Relaxed structures from a DFT study of interstitial O at the coincidence interface of tetragonal MoSi2(110) with N-terminated wurtzite AlN(000-1)

They can include metastable forms and reference structures, such as a clean host or a free molecule. Learned potentials proposed many of the starting structures, and made any amorphous part.

A periodic cell (Al36Mo27N36OSi54), relaxed in r2SCAN with the first 30 atoms held:
154
Lattice="9.0347 0 0 4.4959 7.8367 0 1.1527 0.6486 26.192" pbc="T T T"
N 10.333 1.207 21.511
N 4.281 1.218 21.628
N 7.326 1.229 21.636
N 5.795 3.817 21.647
N 8.833 3.816 21.558
N 11.825 3.796 21.621
N 13.349 6.432 21.631
N 7.306 6.453 21.562
N 10.301 6.428 21.676
Al 10.304 2.911 22.219
Al 7.253 8.177 22.232
Al 4.296 2.95 22.343
Al 7.338 2.995 22.297
Al 8.756 5.531 22.294
Al 5.85 5.563 22.297
Al 11.84 5.551 22.33
Al 10.307 8.196 22.339
Al 13.354 8.193 22.272
Si 12.154 7.495 24.739
Mo 9.971 0.997 24.803
Si 7.702 2.291 24.816
Si 9.954 3.616 24.793
Mo 7.682 4.904 24.838
Si 5.426 6.222 24.814
Si 9.951 6.218 24.806
Si 7.698 7.517 24.796
Si 3.211 2.314 24.908
Si 5.39 3.575 24.898
Mo 12.213 4.898 24.947
Mo 5.437 1.001 24.951
Si 7.642 4.909 0.843
Si 12.183 7.538 0.821
Si 0.873 0.988 0.877
Si 5.401 0.991 0.882
Mo 7.662 2.304 0.883
Si 5.411 3.616 0.88
Si 9.921 3.616 0.876
Si 3.129 4.914 0.877
Mo 5.394 6.222 0.882
Mo 9.915 6.225 0.91
Si 7.656 7.529 0.88
Mo 3.141 2.301 0.951
Mo 8.785 0.346 3.142
Si 2.014 1.656 3.149
Si 6.537 1.658 3.136
Si 8.764 2.953 3.132
Mo 6.521 4.268 3.148
Si 4.271 5.583 3.13
Si 8.784 5.579 3.131
Si 6.503 6.871 3.139
Si 11.018 6.873 3.127
Mo 4.271 0.348 3.167
Si 4.258 2.956 3.154
Mo 11.036 4.266 3.158
Si 0.859 0.994 5.399
Si 5.375 0.992 5.413
Mo 3.128 2.315 5.411
Mo 7.642 2.301 5.399
Si 5.399 3.625 5.404
Si 9.902 3.619 5.375
Si 3.113 4.919 5.378
Si 7.622 4.915 5.405
Mo 5.375 6.236 5.398
Mo 9.89 6.223 5.407
Si 7.647 7.542 5.414
Si 12.154 7.54 5.395
Si 2.005 1.654 7.642
Si 8.74 2.959 7.637
Mo 6.503 4.269 7.64
Mo 11.017 4.268 7.631
Si 4.265 5.586 7.626
Mo 4.25 0.354 7.689
Mo 8.763 0.354 7.655
Si 6.523 1.664 7.676
Si 4.264 2.948 7.671
Si 8.735 5.596 7.665
Si 6.482 6.883 7.685
Si 10.998 6.883 7.658
Si 3.178 4.818 9.727
Si 9.821 3.726 9.752
Si 0.895 0.987 9.864
Mo 3.121 2.308 9.888
Mo 7.676 2.354 9.887
Mo 5.329 6.193 9.866
Mo 9.848 6.212 9.885
Si 12.063 7.565 9.919
Si 5.366 1.095 10.022
Si 5.415 3.59 10.028
Si 7.578 4.941 9.993
Si 7.637 7.455 10.047
O 5.195 0.966 11.731
Mo 10.319 2.781 11.921
Mo 11.821 5.755 11.941
Mo 8.837 0.345 12.054
Si 2.366 0.487 12.181
Si 3.801 3.429 12.197
Si 9.412 5.159 12.25
Si 7.848 2.636 12.331
Si 5.298 5.846 12.279
Si 10.883 7.979 12.482
N 4.314 2.977 13.906
N 7.371 8.169 13.92
N 7.35 2.945 14.019
N 8.878 5.538 13.969
N 5.839 5.556 13.952
N 10.378 2.928 14.143
N 11.856 5.561 14.164
N 10.397 8.156 14.156
N 13.389 8.167 14.221
Al 4.356 1.232 14.576
Al 5.827 3.814 14.595
Al 7.369 6.422 14.572
Al 1.361 1.207 14.705
Al 2.812 3.831 14.705
Al 8.884 3.805 14.691
Al 4.31 6.43 14.731
Al 10.365 6.399 14.743
Al 7.407 1.209 14.772
N 4.343 1.22 16.486
N 5.833 3.818 16.489
N 7.339 6.426 16.473
N 1.346 1.197 16.585
N 7.347 1.221 16.621
N 2.838 3.822 16.584
N 8.835 3.826 16.563
N 4.33 6.418 16.604
N 10.337 6.432 16.606
Al 4.336 2.945 17.192
Al 10.36 2.948 17.186
Al 7.328 2.963 17.216
Al 5.839 5.552 17.185
Al 8.83 5.564 17.206
Al 11.852 5.557 17.241
Al 7.351 8.166 17.165
Al 10.326 8.181 17.221
Al 13.36 8.166 17.214
N 7.335 8.167 19.039
N 4.325 2.945 19.077
N 7.316 2.956 19.089
N 10.343 2.955 19.057
N 5.822 5.55 19.071
N 8.828 5.566 19.077
N 11.834 5.562 19.124
N 10.32 8.173 19.109
N 13.328 8.166 19.086
Al 1.318 1.205 19.652
Al 4.318 1.211 19.743
Al 7.335 1.213 19.747
Al 2.811 3.812 19.734
Al 8.836 3.821 19.698
Al 4.316 6.43 19.745
Al 7.322 6.436 19.702
Al 5.815 3.819 19.751
Al 10.323 6.432 19.776

A periodic cell (Al36Mo27N36OSi54), relaxed in r2SCAN with the first 30 atoms held:
154
Lattice="9.0347 0 0 4.4959 7.8367 0 1.1527 0.6486 26.192" pbc="T T T"
N 10.333 1.207 21.511
N 4.281 1.218 21.628
N 7.326 1.229 21.636
N 5.795 3.817 21.647
N 8.833 3.816 21.558
N 11.825 3.796 21.621
N 13.349 6.432 21.631
N 7.306 6.453 21.562
N 10.301 6.428 21.676
Al 10.304 2.911 22.219
Al 7.253 8.177 22.232
Al 4.296 2.95 22.343
Al 7.338 2.995 22.297
Al 8.756 5.531 22.294
Al 5.85 5.563 22.297
Al 11.84 5.551 22.33
Al 10.307 8.196 22.339
Al 13.354 8.193 22.272
Si 12.154 7.495 24.739
Mo 9.971 0.997 24.803
Si 7.702 2.291 24.816
Si 9.954 3.616 24.793
Mo 7.682 4.904 24.838
Si 5.426 6.222 24.814
Si 9.951 6.218 24.806
Si 7.698 7.517 24.796
Si 3.211 2.314 24.908
Si 5.39 3.575 24.898
Mo 12.213 4.898 24.947
Mo 5.437 1.001 24.951
Si 7.641 4.911 0.842
Si 12.181 7.541 0.82
Si 0.872 0.991 0.876
Si 5.4 0.994 0.881
Mo 7.661 2.307 0.885
Si 5.41 3.62 0.88
Si 9.92 3.619 0.875
Si 3.127 4.917 0.876
Mo 5.393 6.225 0.884
Mo 9.913 6.227 0.912
Si 7.655 7.531 0.879
Mo 3.14 2.304 0.952
Mo 8.782 0.351 3.143
Si 2.012 1.662 3.148
Si 6.535 1.664 3.135
Si 8.762 2.959 3.131
Si 4.268 5.588 3.128
Si 8.781 5.584 3.13
Si 6.499 6.875 3.138
Si 11.013 6.877 3.127
Mo 4.267 0.353 3.168
Si 4.255 2.962 3.153
Mo 6.518 4.273 3.151
Mo 11.033 4.27 3.161
Si 0.856 1.004 5.394
Si 5.368 1.003 5.409
Mo 3.124 2.322 5.417
Mo 7.641 2.31 5.399
Si 5.395 3.633 5.401
Si 9.898 3.63 5.376
Si 3.106 4.926 5.379
Si 7.618 4.922 5.415
Mo 5.37 6.243 5.401
Mo 9.885 6.232 5.413
Si 7.641 7.549 5.405
Si 12.15 7.547 5.388
Si 1.995 1.669 7.644
Si 6.532 1.68 7.649
Si 8.742 2.976 7.645
Mo 6.504 4.282 7.643
Mo 11.005 4.285 7.642
Si 4.255 5.585 7.624
Mo 4.249 0.36 7.701
Mo 8.76 0.366 7.651
Si 4.257 2.962 7.677
Si 8.737 5.616 7.689
Si 6.469 6.889 7.671
Si 10.988 6.896 7.65
Si 3.164 4.815 9.734
Si 9.808 3.792 9.786
Si 0.876 1.007 9.863
Si 5.384 1.161 9.887
Mo 3.116 2.3 9.882
Mo 7.662 2.368 9.895
Mo 5.301 6.185 9.862
Si 12.105 7.54 9.883
Si 7.542 4.958 9.984
Mo 9.8 6.306 9.954
Si 7.545 7.472 10.005
Si 5.392 3.599 10.128
O 5.18 0.47 11.452
Mo 10.302 2.783 11.924
Mo 11.888 5.713 11.966
Mo 8.832 0.329 12.053
Si 2.358 0.478 12.182
Si 3.797 3.379 12.21
Si 7.841 2.599 12.342
Si 9.483 5.151 12.268
Si 5.351 5.901 12.287
Si 10.912 7.87 12.461
N 4.325 2.947 13.914
N 7.37 8.159 13.924
N 7.351 2.931 14.023
N 5.861 5.549 13.954
N 8.89 5.526 13.965
N 10.383 2.916 14.148
N 10.38 8.15 14.105
N 11.88 5.536 14.183
N 13.384 8.157 14.224
Al 4.353 1.213 14.592
Al 5.831 3.805 14.595
Al 7.386 6.413 14.577
Al 1.359 1.195 14.707
Al 2.821 3.808 14.713
Al 8.887 3.791 14.688
Al 4.327 6.419 14.735
Al 10.38 6.387 14.729
Al 7.395 1.194 14.76
N 4.348 1.207 16.491
N 5.835 3.811 16.488
N 7.347 6.418 16.476
N 1.348 1.188 16.587
N 7.343 1.21 16.611
N 2.842 3.809 16.59
N 8.838 3.818 16.56
N 4.338 6.41 16.606
N 10.343 6.427 16.595
Al 4.341 2.936 17.196
Al 10.362 2.939 17.188
Al 7.33 2.953 17.211
Al 5.846 5.544 17.188
Al 11.858 5.548 17.236
Al 8.838 5.556 17.204
Al 7.352 8.157 17.169
Al 10.329 8.17 17.226
Al 13.359 8.158 17.211
N 7.336 8.163 19.041
N 4.328 2.94 19.079
N 7.318 2.95 19.086
N 10.344 2.95 19.057
N 5.825 5.545 19.072
N 8.832 5.562 19.075
N 11.836 5.557 19.121
N 10.322 8.168 19.111
N 13.328 8.162 19.084
Al 1.318 1.2 19.653
Al 4.319 1.206 19.745
Al 7.336 1.209 19.749
Al 2.812 3.807 19.734
Al 8.837 3.817 19.697
Al 4.318 6.426 19.745
Al 7.325 6.432 19.703
Al 5.818 3.814 19.753
Al 10.326 6.427 19.778

A periodic cell (Al36Mo27N36OSi54), relaxed in r2SCAN with the first 30 atoms held:
154
Lattice="9.0347 0 0 4.4959 7.8367 0 1.1527 0.6486 26.192" pbc="T T T"
N 10.333 1.207 21.511
N 4.281 1.218 21.628
N 7.326 1.229 21.636
N 5.795 3.817 21.647
N 8.833 3.816 21.558
N 11.825 3.796 21.621
N 13.349 6.432 21.631
N 7.306 6.453 21.562
N 10.301 6.428 21.676
Al 10.304 2.911 22.219
Al 7.253 8.177 22.232
Al 4.296 2.95 22.343
Al 7.338 2.995 22.297
Al 8.756 5.531 22.294
Al 5.85 5.563 22.297
Al 11.84 5.551 22.33
Al 10.307 8.196 22.339
Al 13.354 8.193 22.272
Si 12.154 7.495 24.739
Mo 9.971 0.997 24.803
Si 7.702 2.291 24.816
Si 9.954 3.616 24.793
Mo 7.682 4.904 24.838
Si 5.426 6.222 24.814
Si 9.951 6.218 24.806
Si 7.698 7.517 24.796
Si 3.211 2.314 24.908
Si 5.39 3.575 24.898
Mo 12.213 4.898 24.947
Mo 5.437 1.001 24.951
Si 7.662 4.903 0.842
Si 12.203 7.533 0.821
Si 0.893 0.983 0.877
Si 5.421 0.986 0.88
Mo 7.683 2.299 0.882
Si 5.431 3.61 0.88
Si 9.941 3.611 0.877
Si 3.149 4.908 0.876
Mo 5.415 6.217 0.881
Mo 9.936 6.22 0.909
Si 7.676 7.523 0.881
Mo 3.162 2.297 0.951
Mo 8.825 0.335 3.141
Si 2.054 1.645 3.15
Si 6.576 1.647 3.136
Si 8.803 2.941 3.134
Mo 6.56 4.257 3.147
Si 4.31 5.572 3.128
Si 8.823 5.568 3.129
Si 6.542 6.86 3.139
Si 11.058 6.863 3.127
Mo 4.31 0.338 3.166
Si 4.298 2.945 3.154
Mo 11.076 4.255 3.158
Si 0.919 0.98 5.396
Si 5.431 0.978 5.412
Mo 3.186 2.298 5.411
Mo 7.7 2.285 5.398
Si 5.457 3.607 5.406
Si 9.962 3.602 5.379
Si 3.173 4.903 5.373
Si 7.68 4.898 5.4
Mo 5.434 6.22 5.396
Mo 9.949 6.206 5.404
Si 7.704 7.528 5.413
Si 12.214 7.525 5.397
Si 8.812 2.933 7.629
Mo 6.576 4.252 7.638
Mo 11.095 4.25 7.63
Si 4.336 5.561 7.632
Si 11.07 6.867 7.639
Mo 4.33 0.331 7.686
Mo 8.85 0.332 7.655
Si 2.078 1.638 7.661
Si 6.594 1.639 7.693
Si 4.344 2.925 7.668
Si 8.815 5.572 7.663
Si 6.553 6.859 7.668
Si 9.895 3.704 9.733
Si 3.251 4.799 9.745
Si 1.011 0.956 9.923
Mo 3.225 2.308 9.889
Mo 7.748 2.331 9.878
Mo 5.403 6.17 9.871
Mo 9.956 6.207 9.878
Si 12.175 7.537 9.863
Si 5.5 3.584 10.005
Si 7.667 4.93 10.002
Si 7.714 7.422 10.001
Si 5.443 1.068 10.082
O 7.897 7.514 11.711
Mo 10.315 2.768 11.937
Mo 11.806 5.746 11.923
Mo 8.788 0.319 12.055
Si 3.731 3.379 12.212
Si 9.344 5.106 12.231
Si 10.721 8.033 12.214
Si 7.807 2.629 12.31
Si 5.251 5.837 12.297
Si 2.209 0.515 12.446
N 4.234 2.976 13.935
N 8.789 5.538 13.938
N 5.726 0.347 13.959
N 7.269 2.951 13.984
N 5.762 5.558 13.981
N 2.698 0.358 14.124
N 11.775 5.577 14.143
N 10.29 2.935 14.167
N 13.265 8.179 14.223
Al 4.24 1.24 14.611
Al 5.752 3.814 14.601
Al 7.288 6.412 14.615
Al 7.251 1.196 14.69
Al 2.726 3.848 14.703
Al 8.795 3.815 14.689
Al 4.226 6.44 14.73
Al 10.274 6.438 14.662
Al 1.199 1.238 14.809
N 4.277 1.225 16.503
N 5.77 3.821 16.491
N 7.276 6.421 16.504
N 7.254 1.219 16.568
N 2.771 3.83 16.585
N 8.767 3.832 16.562
N 4.267 6.424 16.603
N 10.268 6.452 16.553
N 1.253 1.212 16.653
Al 4.273 2.955 17.196
Al 7.263 2.957 17.203
Al 10.294 2.969 17.207
Al 5.774 5.553 17.194
Al 8.777 5.572 17.202
Al 11.782 5.57 17.222
Al 7.279 8.169 17.173
Al 10.256 8.183 17.221
Al 13.264 8.169 17.218
N 7.296 8.171 19.045
N 4.288 2.95 19.079
N 7.281 2.954 19.081
N 10.307 2.965 19.07
N 5.784 5.552 19.077
N 8.797 5.57 19.073
N 11.794 5.569 19.112
N 10.283 8.175 19.107
N 13.279 8.169 19.09
Al 1.278 1.208 19.649
Al 4.282 1.214 19.742
Al 8.8 3.825 19.698
Al 11.813 3.82 19.734
Al 4.279 6.432 19.744
Al 7.29 6.439 19.701
Al 7.296 1.216 19.753
Al 5.783 3.82 19.751
Al 10.291 6.435 19.778

A periodic cell (Al36Mo27N36OSi54), relaxed in r2SCAN with the first 30 atoms held:
154
Lattice="9.0347 0 0 4.4959 7.8367 0 1.1527 0.6486 26.192" pbc="T T T"
N 10.333 1.207 21.511
N 4.281 1.218 21.628
N 7.326 1.229 21.636
N 5.795 3.817 21.647
N 8.833 3.816 21.558
N 11.825 3.796 21.621
N 13.349 6.432 21.631
N 7.306 6.453 21.562
N 10.301 6.428 21.676
Al 10.304 2.911 22.219
Al 7.253 8.177 22.232
Al 4.296 2.95 22.343
Al 7.338 2.995 22.297
Al 8.756 5.531 22.294
Al 5.85 5.563 22.297
Al 11.84 5.551 22.33
Al 10.307 8.196 22.339
Al 13.354 8.193 22.272
Si 12.154 7.495 24.739
Mo 9.971 0.997 24.803
Si 7.702 2.291 24.816
Si 9.954 3.616 24.793
Mo 7.682 4.904 24.838
Si 5.426 6.222 24.814
Si 9.951 6.218 24.806
Si 7.698 7.517 24.796
Si 3.211 2.314 24.908
Si 5.39 3.575 24.898
Mo 12.213 4.898 24.947
Mo 5.437 1.001 24.951
Si 7.648 4.914 0.846
Si 12.189 7.544 0.823
Si 0.88 0.994 0.879
Si 5.407 0.997 0.885
Mo 7.669 2.31 0.885
Si 5.417 3.622 0.883
Si 9.927 3.622 0.88
Si 3.135 4.919 0.88
Mo 5.401 6.228 0.884
Mo 9.921 6.23 0.91
Si 7.662 7.535 0.884
Mo 3.148 2.307 0.953
Mo 8.798 0.358 3.144
Si 6.549 1.67 3.143
Si 8.776 2.965 3.139
Si 4.281 5.593 3.135
Si 8.795 5.59 3.136
Si 6.515 6.883 3.144
Si 11.029 6.884 3.13
Mo 4.284 0.359 3.17
Si 2.027 1.668 3.155
Si 4.271 2.968 3.16
Mo 6.532 4.279 3.152
Mo 11.047 4.277 3.161
Si 0.878 1.014 5.4
Si 5.395 1.013 5.414
Mo 3.147 2.331 5.418
Mo 7.659 2.32 5.404
Si 5.417 3.64 5.425
Si 9.918 3.634 5.387
Si 3.129 4.934 5.385
Si 7.638 4.93 5.411
Mo 9.908 6.238 5.412
Mo 5.39 6.253 5.397
Si 7.663 7.558 5.425
Si 12.17 7.559 5.396
Mo 8.786 0.386 7.642
Mo 6.519 4.29 7.644
Mo 11.037 4.277 7.646
Si 4.277 5.604 7.628
Mo 4.264 0.383 7.691
Si 2.026 1.681 7.654
Si 6.535 1.687 7.71
Si 4.293 2.959 7.695
Si 8.759 2.988 7.663
Si 8.763 5.616 7.675
Si 6.5 6.903 7.679
Si 11.018 6.912 7.654
Si 3.204 4.812 9.731
Si 9.797 3.815 9.8
Mo 5.311 6.227 9.845
Mo 9.944 6.307 9.85
Si 0.912 1.025 9.873
Mo 7.699 2.373 9.905
Si 12.128 7.607 9.867
Mo 3.188 2.288 9.962
Si 7.664 7.51 9.966
Si 5.476 3.634 10.055
Si 7.574 5.025 10.139
Si 5.404 1.081 10.18
O 7.775 5.304 11.822
Mo 10.268 2.764 11.937
Mo 11.769 5.776 11.903
Mo 13.331 8.121 12.036
Si 2.336 0.487 12.161
Si 3.765 3.435 12.203
Si 5.26 5.725 12.253
Si 10.758 8.072 12.258
Si 7.81 2.533 12.352
Si 9.305 5.061 12.409
N 4.271 2.966 13.907
N 5.793 5.52 13.947
N 7.335 8.126 13.902
N 7.321 2.904 14.023
N 10.304 8.159 14.009
N 8.893 5.478 14.1
N 11.811 5.56 14.136
N 10.353 2.889 14.161
N 13.341 8.127 14.201
Al 4.298 1.218 14.569
Al 5.799 3.783 14.597
Al 7.34 6.375 14.561
Al 1.32 1.162 14.692
Al 7.338 1.153 14.722
Al 8.857 3.738 14.747
Al 2.769 3.828 14.702
Al 4.277 6.397 14.718
Al 10.346 6.424 14.734
N 4.315 1.201 16.476
N 5.81 3.795 16.489
N 7.311 6.404 16.469
N 1.318 1.171 16.577
N 7.307 1.19 16.586
N 2.809 3.81 16.582
N 8.81 3.789 16.6
N 4.306 6.393 16.594
N 10.319 6.432 16.6
Al 4.309 2.93 17.186
Al 7.298 2.929 17.216
Al 10.342 2.92 17.194
Al 5.816 5.532 17.183
Al 8.81 5.547 17.194
Al 11.827 5.545 17.239
Al 7.323 8.142 17.158
Al 13.327 8.144 17.197
Al 10.296 8.168 17.228
N 7.321 8.156 19.035
N 4.311 2.935 19.072
N 7.3 2.939 19.09
N 10.334 2.941 19.061
N 5.808 5.538 19.07
N 8.816 5.556 19.071
N 11.82 5.553 19.123
N 10.305 8.165 19.111
N 13.311 8.156 19.076
Al 1.303 1.191 19.65
Al 4.302 1.202 19.742
Al 2.799 3.803 19.734
Al 8.824 3.81 19.692
Al 4.304 6.421 19.742
Al 7.311 6.426 19.699
Al 7.322 1.201 19.75
Al 5.802 3.808 19.75
Al 10.309 6.423 19.776

A periodic cell (Al36Mo27N36OSi54), relaxed in r2SCAN with the first 30 atoms held:
154
Lattice="9.0347 0 0 4.4959 7.8367 0 1.1527 0.6486 26.192" pbc="T T T"
N 10.333 1.207 21.511
N 4.281 1.218 21.628
N 7.326 1.229 21.636
N 5.795 3.817 21.647
N 8.833 3.816 21.558
N 11.825 3.796 21.621
N 13.349 6.432 21.631
N 7.306 6.453 21.562
N 10.301 6.428 21.676
Al 10.304 2.911 22.219
Al 7.253 8.177 22.232
Al 4.296 2.95 22.343
Al 7.338 2.995 22.297
Al 8.756 5.531 22.294
Al 5.85 5.563 22.297
Al 11.84 5.551 22.33
Al 10.307 8.196 22.339
Al 13.354 8.193 22.272
Si 12.154 7.495 24.739
Mo 9.971 0.997 24.803
Si 7.702 2.291 24.816
Si 9.954 3.616 24.793
Mo 7.682 4.904 24.838
Si 5.426 6.222 24.814
Si 9.951 6.218 24.806
Si 7.698 7.517 24.796
Si 3.211 2.314 24.908
Si 5.39 3.575 24.898
Mo 12.213 4.898 24.947
Mo 5.437 1.001 24.951
Si 7.663 4.899 0.841
Si 12.204 7.529 0.819
Si 0.895 0.978 0.876
Si 5.423 0.981 0.879
Mo 7.684 2.295 0.883
Si 5.433 3.606 0.878
Si 9.942 3.607 0.876
Si 3.151 4.904 0.874
Mo 5.416 6.213 0.883
Mo 9.937 6.216 0.911
Si 7.678 7.519 0.879
Mo 3.163 2.293 0.952
Mo 8.829 0.328 3.142
Si 2.058 1.638 3.148
Si 6.58 1.64 3.133
Si 8.807 2.934 3.131
Mo 6.564 4.248 3.149
Si 4.313 5.563 3.125
Si 8.827 5.56 3.127
Si 6.544 6.851 3.137
Si 11.06 6.854 3.125
Mo 4.314 0.33 3.167
Si 4.301 2.937 3.153
Mo 11.079 4.247 3.16
Si 0.924 0.968 5.388
Si 5.438 0.967 5.402
Mo 3.193 2.284 5.416
Mo 7.707 2.274 5.4
Si 5.462 3.596 5.414
Si 9.97 3.592 5.378
Si 3.178 4.888 5.373
Si 7.685 4.885 5.396
Mo 5.436 6.206 5.396
Mo 9.953 6.195 5.41
Si 7.712 7.513 5.408
Si 12.218 7.512 5.391
Mo 8.855 0.314 7.649
Si 8.822 2.928 7.624
Mo 6.577 4.235 7.642
Mo 11.107 4.229 7.638
Si 4.335 5.538 7.64
Si 6.544 6.837 7.639
Si 11.081 6.846 7.641
Mo 4.333 0.317 7.697
Si 2.089 1.619 7.65
Si 6.609 1.626 7.677
Si 4.343 2.899 7.686
Si 8.823 5.553 7.67
Si 9.913 3.698 9.732
Si 3.265 4.725 9.782
Si 0.972 0.977 9.885
Mo 3.281 2.205 9.944
Mo 7.777 2.332 9.872
Mo 5.417 6.148 9.88
Mo 9.958 6.208 9.879
Si 7.693 7.348 9.865
Si 12.199 7.507 9.861
Si 5.54 1.043 10.03
Si 5.537 3.559 9.986
Si 7.689 4.914 10.097
O 7.914 8.034 11.425
Mo 11.829 5.738 11.927
Mo 10.248 2.814 11.962
Mo 8.789 0.345 12.053
Si 3.647 3.372 12.231
Si 9.344 5.151 12.243
Si 10.732 8.029 12.209
Si 7.769 2.61 12.315
Si 5.264 5.902 12.316
Si 2.178 0.633 12.427
N 4.217 2.987 13.933
N 8.776 5.571 13.944
N 5.725 0.356 13.955
N 7.243 2.963 13.985
N 5.754 5.579 13.994
N 2.709 0.367 14.074
N 11.77 5.589 14.15
N 8.765 0.355 14.226
N 10.269 2.96 14.188
Al 4.242 1.251 14.605
Al 5.731 3.831 14.6
Al 7.276 6.436 14.62
Al 7.246 1.208 14.694
Al 8.771 3.836 14.685
Al 2.713 3.864 14.716
Al 4.216 6.454 14.738
Al 10.271 6.452 14.668
Al 1.199 1.252 14.798
N 4.272 1.234 16.498
N 5.76 3.833 16.491
N 7.269 6.437 16.504
N 1.253 1.22 16.643
N 7.249 1.23 16.57
N 2.765 3.841 16.592
N 8.754 3.846 16.561
N 4.26 6.435 16.608
N 10.263 6.462 16.557
Al 4.267 2.963 17.197
Al 7.254 2.969 17.203
Al 10.284 2.979 17.202
Al 5.768 5.564 17.195
Al 8.77 5.584 17.203
Al 11.776 5.581 17.228
Al 7.276 8.181 17.177
Al 10.252 8.193 17.222
Al 13.261 8.181 17.218
N 7.293 8.177 19.046
N 4.285 2.955 19.079
N 7.276 2.96 19.081
N 10.302 2.97 19.066
N 5.781 5.558 19.077
N 8.794 5.576 19.074
N 11.791 5.574 19.115
N 10.28 8.181 19.107
N 13.277 8.176 19.088
Al 4.279 1.22 19.745
Al 10.31 1.214 19.65
Al 8.797 3.831 19.699
Al 11.809 3.824 19.734
Al 7.287 6.444 19.702
Al 13.311 6.438 19.745
Al 7.294 1.221 19.753
Al 5.779 3.826 19.752
Al 10.288 6.441 19.78

A periodic cell (Al36Mo27N36OSi54), relaxed in r2SCAN with the first 30 atoms held:
154
Lattice="9.0347 0 0 4.4959 7.8367 0 1.1527 0.6486 26.192" pbc="T T T"
N 10.333 1.207 21.511
N 4.281 1.218 21.628
N 7.326 1.229 21.636
N 5.795 3.817 21.647
N 8.833 3.816 21.558
N 11.825 3.796 21.621
N 13.349 6.432 21.631
N 7.306 6.453 21.562
N 10.301 6.428 21.676
Al 10.304 2.911 22.219
Al 7.253 8.177 22.232
Al 4.296 2.95 22.343
Al 7.338 2.995 22.297
Al 8.756 5.531 22.294
Al 5.85 5.563 22.297
Al 11.84 5.551 22.33
Al 10.307 8.196 22.339
Al 13.354 8.193 22.272
Si 12.154 7.495 24.739
Mo 9.971 0.997 24.803
Si 7.702 2.291 24.816
Si 9.954 3.616 24.793
Mo 7.682 4.904 24.838
Si 5.426 6.222 24.814
Si 9.951 6.218 24.806
Si 7.698 7.517 24.796
Si 3.211 2.314 24.908
Si 5.39 3.575 24.898
Mo 12.213 4.898 24.947
Mo 5.437 1.001 24.951
Si 7.656 4.91 0.848
Si 12.196 7.54 0.827
Si 0.887 0.99 0.882
Si 5.414 0.993 0.886
Mo 7.676 2.306 0.888
Si 5.424 3.618 0.886
Si 9.935 3.619 0.884
Si 3.142 4.915 0.882
Mo 5.408 6.225 0.887
Mo 9.929 6.228 0.915
Si 7.67 7.531 0.888
Mo 3.155 2.304 0.956
Si 6.563 1.662 3.148
Si 8.791 2.957 3.145
Si 4.296 5.586 3.141
Si 8.81 5.583 3.142
Si 11.043 6.877 3.138
Mo 4.296 0.352 3.177
Mo 8.812 0.35 3.152
Si 2.041 1.661 3.159
Si 4.284 2.96 3.164
Mo 6.547 4.271 3.157
Mo 11.062 4.27 3.169
Si 6.529 6.874 3.15
Si 0.9 1.001 5.408
Si 5.413 1.001 5.431
Mo 3.168 2.322 5.427
Mo 7.681 2.307 5.412
Si 5.437 3.629 5.421
Si 9.944 3.626 5.397
Si 3.153 4.926 5.394
Si 7.66 4.919 5.423
Mo 5.414 6.24 5.41
Mo 9.928 6.228 5.422
Si 7.684 7.548 5.429
Si 12.192 7.546 5.409
Si 8.796 2.969 7.649
Mo 4.306 0.361 7.711
Mo 8.817 0.36 7.653
Si 2.057 1.662 7.671
Si 6.565 1.665 7.707
Si 4.311 2.949 7.692
Mo 6.553 4.277 7.655
Mo 11.072 4.284 7.664
Si 4.312 5.589 7.659
Si 8.784 5.609 7.692
Si 6.535 6.89 7.699
Si 11.043 6.89 7.665
Si 9.863 3.762 9.773
Si 3.277 4.778 9.797
Si 0.926 0.985 9.893
Mo 3.15 2.283 9.921
Mo 7.75 2.349 9.878
Mo 5.385 6.225 9.881
Mo 9.877 6.282 9.941
Si 12.141 7.551 9.877
Si 7.624 4.971 10.015
Si 5.41 1.094 10.114
Si 5.518 3.598 10.1
Si 7.676 7.499 10.087
Mo 10.28 2.754 11.92
O 5.443 3.7 11.936
Mo 11.859 5.8 11.948
Mo 8.815 0.299 12.048
Si 2.311 0.42 12.195
Si 9.399 5.121 12.229
Si 5.299 5.514 12.237
Si 10.729 8.057 12.224
Si 7.781 2.573 12.315
Si 3.762 3.386 12.296
N 8.822 5.516 13.932
N 7.29 8.14 13.943
N 7.299 2.908 13.999
N 4.193 2.963 14.011
N 5.788 5.508 13.954
N 10.262 8.18 13.975
N 10.314 2.913 14.136
N 11.792 5.568 14.158
N 13.32 8.136 14.193
Al 4.261 1.215 14.603
Al 5.769 3.768 14.611
Al 7.308 6.385 14.563
Al 1.282 1.19 14.699
Al 7.311 1.16 14.701
Al 2.717 3.845 14.746
Al 8.819 3.785 14.676
Al 4.268 6.4 14.705
Al 10.296 6.43 14.669
N 4.293 1.201 16.496
N 5.788 3.796 16.498
N 7.292 6.408 16.465
N 1.293 1.186 16.58
N 7.285 1.195 16.57
N 2.777 3.818 16.608
N 8.786 3.812 16.551
N 4.29 6.401 16.587
N 10.285 6.438 16.556
Al 4.285 2.935 17.193
Al 7.284 2.937 17.2
Al 10.305 2.934 17.193
Al 5.796 5.535 17.182
Al 8.791 5.555 17.187
Al 11.8 5.562 17.225
Al 7.297 8.147 17.161
Al 13.305 8.15 17.191
Al 10.277 8.167 17.219
N 7.305 8.159 19.036
N 4.297 2.939 19.078
N 7.291 2.942 19.079
N 10.314 2.946 19.06
N 5.796 5.542 19.069
N 8.805 5.56 19.064
N 11.805 5.561 19.114
N 10.294 8.166 19.105
N 13.297 8.159 19.072
Al 1.289 1.196 19.65
Al 4.291 1.204 19.74
Al 7.311 1.205 19.747
Al 2.784 3.809 19.729
Al 5.792 3.81 19.747
Al 8.81 3.815 19.694
Al 4.291 6.425 19.74
Al 7.299 6.428 19.698
Al 10.299 6.426 19.775
